Relaxed structures from a DFT study of these cases:
- the reaction C3H9Si* + H2O → C3H10OSi + H* at a full inhibitor layer of (dimethylamino)trimethylsilane (bound by SiMe3(NMe2) + H* → SiC3H9* + C2H7N; 2.7 per nm²) on amorphous Al2O3 with 7.2 OH per nm²
- the reaction C3H9OSi* + H2O → C3H10OSi + OH* at a full inhibitor layer of (dimethylamino)trimethylsilane (bound by SiMe3(NMe2) + H* → SiC3H9* + C2H7N; 2.7 per nm²) on amorphous Al2O3 with 7.2 OH per nm²
- H2O adsorbed on a full inhibitor layer of (dimethylamino)trimethylsilane (bound by SiMe3(NMe2) + H* → SiC3H9* + C2H7N; 2.7 per nm²) on amorphous Al2O3 with 7.2 OH per nm²

They can include metastable forms and reference structures, such as a clean host or a free molecule. Learned potentials proposed many of the starting structures, and made any amorphous part.

A slab (Al36C6H30O61Si2), relaxed in r2SCAN+rVV10 with the first 52 atoms held:
135
Lattice="10.3634 0 0 -0.0736 10.699 0 0 0 30" pbc="T T F"
H 0.559 4.656 6
H 9.607 0.713 6.199
H 5.632 10.403 6.731
O 0.467 5.129 6.829
O 9.748 10.666 6.761
H 9.216 6.821 7.071
O 5.081 10.394 7.52
H 5.85 3.325 7.611
H 1.074 0.032 7.696
O 8.667 6.339 7.703
O 9.895 2.857 7.856
O 7.309 9.059 7.923
O 7.394 1.112 8.008
O 5.21 2.731 8.013
O 2.407 3.369 8.13
Al 9.449 4.684 8.081
Al 1.776 5.05 8.104
O 2.843 6.349 8.106
Al 8.641 10.293 8.097
O 1.708 0.529 8.281
Al 1.059 2.227 8.485
Al 5.694 1.061 8.626
O 7.882 4.029 8.639
O 9.609 8.793 8.656
Al 8.473 2.212 8.85
Al 5.698 9.097 8.78
Al 8.071 7.672 8.858
O 3.776 9.044 9.201
Al 3.864 3.176 9.336
O 0.419 4.942 9.326
O 9.387 0.712 9.424
Al 3.141 7.388 9.432
O 4.031 1.361 9.509
O 6.329 7.542 9.528
Al 2.936 10.63 9.5
O 5.972 10.427 9.972
Al 6.879 4.149 10.114
O 0.801 2.328 10.245
O 5.134 4.168 10.174
Al 10.305 8.272 10.16
O 1.593 7.613 10.329
O 9.011 7.104 10.36
O 7.605 2.534 10.503
O 2.728 4.054 10.619
Al 0.226 0.58 10.739
O 4.096 6.629 10.674
Al 0.954 4.024 10.781
O 1.936 10.629 10.955
O 7.274 5.504 11.122
Al 5.875 6.843 11.183
O 9.971 9.604 11.252
Al 4.009 4.947 11.604
Al 5.88 10.117 11.637
Al 8.893 5.927 11.705
O 10.066 4.552 11.956
Al 8.005 1.817 12.092
Al 1.992 7.277 12.082
O 9.724 1.311 12.202
O 6.369 8.452 12.192
O 4.382 10.545 12.487
O 6.865 0.556 12.586
O 2.48 5.653 12.573
O 5.237 5.974 12.62
O 0.282 7.437 12.673
Al 2.549 10.398 12.692
O 4.495 3.599 12.801
Al 10.099 9.14 12.901
O 2.746 8.533 13.069
O 7.603 3.118 13.177
O 2.297 1.443 13.295
O 8.624 5.928 13.513
O 0.89 10.238 13.53
Al 0.37 1.223 13.717
Al 3.503 2.553 13.786
Al 6.011 3.348 13.807
Al 9.701 4.344 13.832
Al 7.074 8.515 13.87
Al 5.369 0.245 14.018
O 8.82 8.614 13.954
Al 2.259 5.408 14.31
Al 5.143 6.158 14.324
O 0.216 2.884 14.365
O 5.055 1.916 14.495
O 0.555 5.52 14.544
Al 9.954 7.047 14.452
H 1.623 3.345 14.837
O 2.582 3.718 14.792
O 6.503 7.154 14.801
O 6.611 9.99 14.79
O 9.411 0.836 14.939
O 6.035 4.728 14.931
O 3.504 6.57 14.879
Al 2.837 8.352 14.943
O 3.858 10.024 14.876
Al 7.653 5.629 15.105
O 0.991 8.035 15.183
O 8.645 4.153 15.355
Al 8.022 10.661 15.69
Al 9.249 2.508 15.775
H 3.79 10.228 15.821
O 8.862 6.757 15.945
H 0.91 8.183 16.135
O 7.62 1.601 16.315
H 8.563 7.601 16.345
O 2.936 8.56 16.698
O 8.379 9.402 16.833
H 7.007 1.856 17.005
O 10.191 2.503 17.212
H 1.052 5.431 17.173
H 5.719 7.174 17.298
H 2.383 4.286 17.427
H 5.611 10.073 17.363
H 8.919 9.607 17.598
C 1.511 4.749 17.896
H 4.417 6.119 17.884
H 4.323 0.287 18.069
C 4.96 7.048 18.077
Si 3.807 8.52 18.066
C 4.859 10.08 18.158
Si 0.267 3.458 18.447
H 8.698 4.996 18.368
H 1.865 5.343 18.742
H 5.484 6.944 19.031
C 9.134 4.35 19.136
H 5.399 10.145 19.106
H 1.922 1.87 19.381
H 1.95 7.639 19.447
H 8.364 3.648 19.467
C 2.646 8.477 19.526
H 2.056 9.396 19.58
C 1.045 2.393 19.772
H 9.391 4.982 19.99
H 0.343 1.636 20.13
H 3.186 8.373 20.471
H 1.367 2.984 20.633
